Relaxed surfaces of Au (P4132)

Miller indices refer to the conventional cell with roughly a = 7.1 Å. A slab's termination, or an adsorbate's site, needn't be the most stable one. Unless it was free, the lattice is the bulk crystal's, which may come from another functional.

A (310) slab (Au100), relaxed in r2SCAN+rVV10 with the first 33 atoms held:
100
Lattice="7.082 0 0 0 22.3951 0 0 0 25.1273" pbc="T T F"
Au 4.426 5.905 10.57
Au 3.14 1.221 10.775
Au 1.42 15.455 11.066
Au 4.961 12.539 11.299
Au 6.681 4.378 11.589
Au 4.91 18.883 11.843
Au 0.885 22.089 11.794
Au 5.662 1.563 11.964
Au 6.731 7.162 11.964
Au 6.197 10.13 12.048
Au 3.942 8.297 12.149
Au 5.713 15.27 12.201
Au 0.35 17.694 12.185
Au 3.891 3.581 12.418
Au 2.172 6.006 12.403
Au 0.401 12.978 12.455
Au 2.656 11.145 12.556
Au 3.19 14.113 12.64
Au 2.121 19.712 12.64
Au 1.369 2.393 12.761
Au 4.426 21.581 12.81
Au 3.14 16.897 13.015
Au 1.42 8.736 13.305
Au 4.961 5.82 13.538
Au 6.681 20.055 13.829
Au 0.885 15.371 14.034
Au 4.91 12.164 14.082
Au 6.731 0.443 14.203
Au 5.662 17.24 14.203
Au 6.197 3.412 14.288
Au 3.942 1.579 14.388
Au 5.713 8.551 14.441
Au 0.35 10.976 14.425
Au 0.382 1.527 7.306
Au 0.026 11.943 7.65
Au 5.139 10.138 7.681
Au 6.511 18.423 7.67
Au 2.598 11.125 7.78
Au 5.979 15.468 7.755
Au 1.978 19.367 7.848
Au 7.027 21.251 7.836
Au 2.484 22.193 7.835
Au 0.676 9.21 7.942
Au 1.907 13.92 7.858
Au 3.988 17.476 7.875
Au 4.515 20.303 7.915
Au 4.984 0.852 8.129
Au 2.808 2.556 8.089
Au 0.433 4.164 8.142
Au 3.04 5.332 8.055
Au 5.62 6.115 8.087
Au 4.604 12.976 8.143
Au 1.396 16.57 8.224
Au 3.261 8.106 8.428
Au 5.1 3.357 9.437
Au 0.978 6.661 9.373
Au 3.777 15.195 9.629
Au 5.78 8.368 9.716
Au 6.801 13.774 9.743
Au 0.459 1.832 10.008
Au 5.861 17.043 10.036
Au 3.873 10.31 10.172
Au 0.321 19.597 10.202
Au 2.298 12.684 10.282
Au 2.945 20.813 10.254
Au 5.594 21.642 10.317
Au 2.113 4.118 10.404
Au 2.729 17.906 10.374
Au 1.403 9.154 10.612
Au 2.177 21.791 14.423
Au 2.344 4.066 14.609
Au 4.047 19.485 14.648
Au 4.613 14.829 14.828
Au 2.106 13.057 14.881
Au 1.392 18.056 14.851
Au 2.065 6.777 15.099
Au 3.068 10.293 15.218
Au 1.019 1.971 16.119
Au 6.531 6.416 16.067
Au 0.827 8.857 16.326
Au 4.045 5.453 16.507
Au 4.044 8.152 16.553
Au 5.57 10.494 16.554
Au 6.175 13.272 16.576
Au 6.627 16.009 16.591
Au 0.471 21.546 16.703
Au 5.563 1.011 16.788
Au 4.521 17.824 16.916
Au 3.014 0.108 16.961
Au 3.481 2.818 17.001
Au 6.072 3.73 17.025
Au 2.488 19.72 17.005
Au 5.034 20.658 17.03
Au 1.445 4.767 17.074
Au 1.084 11.468 17.138
Au 3.652 12.394 17.128
Au 7.024 18.809 17.08
Au 2.01 16.928 17.333
Au 1.547 14.229 17.368
Au 4.112 15.141 17.492

A (111) slab (Au60), relaxed in r2SCAN+rVV10 with the first 20 atoms held:
60
Lattice="10.0154 0 0 5.0077 8.6736 0 0 0 25.9275" pbc="T T F"
Au 1.819 0 11.199
Au 9.106 1.576 11.199
Au 4.098 7.098 11.199
Au 6.26 1.773 11.758
Au 3.414 2.366 11.758
Au 5.35 4.534 11.758
Au 8.007 4.051 12.53
Au 12.519 4.909 12.53
Au 9.52 8.387 12.53
Au 10.015 5.782 13.147
Au 10.7 2.891 13.243
Au 7.169 6.635 13.243
Au 12.177 7.821 13.243
Au 0 0 13.339
Au 2.504 0.873 13.957
Au 8.007 1.732 13.957
Au 4.512 6.069 13.957
Au 5.35 1.248 14.729
Au 3.414 3.416 14.729
Au 6.26 4.009 14.729
Au 4.434 1.331 7.335
Au 6.646 3.174 7.335
Au 3.943 4.168 7.335
Au 11.19 4.67 7.808
Au 8.465 5.321 7.808
Au 10.391 7.356 7.808
Au 9.362 2.587 8.146
Au 13.11 6.814 8.146
Au 7.575 7.946 8.146
Au 0 0 8.954
Au 7.242 0.708 8.983
Au 2 2.048 8.983
Au 5.782 5.918 8.983
Au 5.008 2.891 9.529
Au 4.442 0.247 9.918
Au 7.58 3.724 9.918
Au 3 4.703 9.918
Au 10.363 4.093 10.642
Au 8.378 6.326 10.642
Au 11.305 6.929 10.642
Au 9.042 4.253 15.3
Au 11.827 5.704 15.3
Au 9.177 7.39 15.3
Au 10.412 1.674 15.732
Au 6.259 7.493 15.732
Au 13.375 8.18 15.732
Au 3.282 1.317 16.622
Au 7.234 2.184 16.622
Au 4.508 5.173 16.622
Au 12.161 3.763 17.532
Au 7.194 4.934 17.532
Au 10.015 5.782 17.511
Au 10.692 8.65 17.532
Au 5.008 2.891 17.985
Au 9.433 3.152 17.971
Au 12.584 6.593 17.971
Au 8.029 7.602 17.971
Au 8.487 0.491 18.358
Au 1.189 1.078 18.358
Au 5.347 7.104 18.358
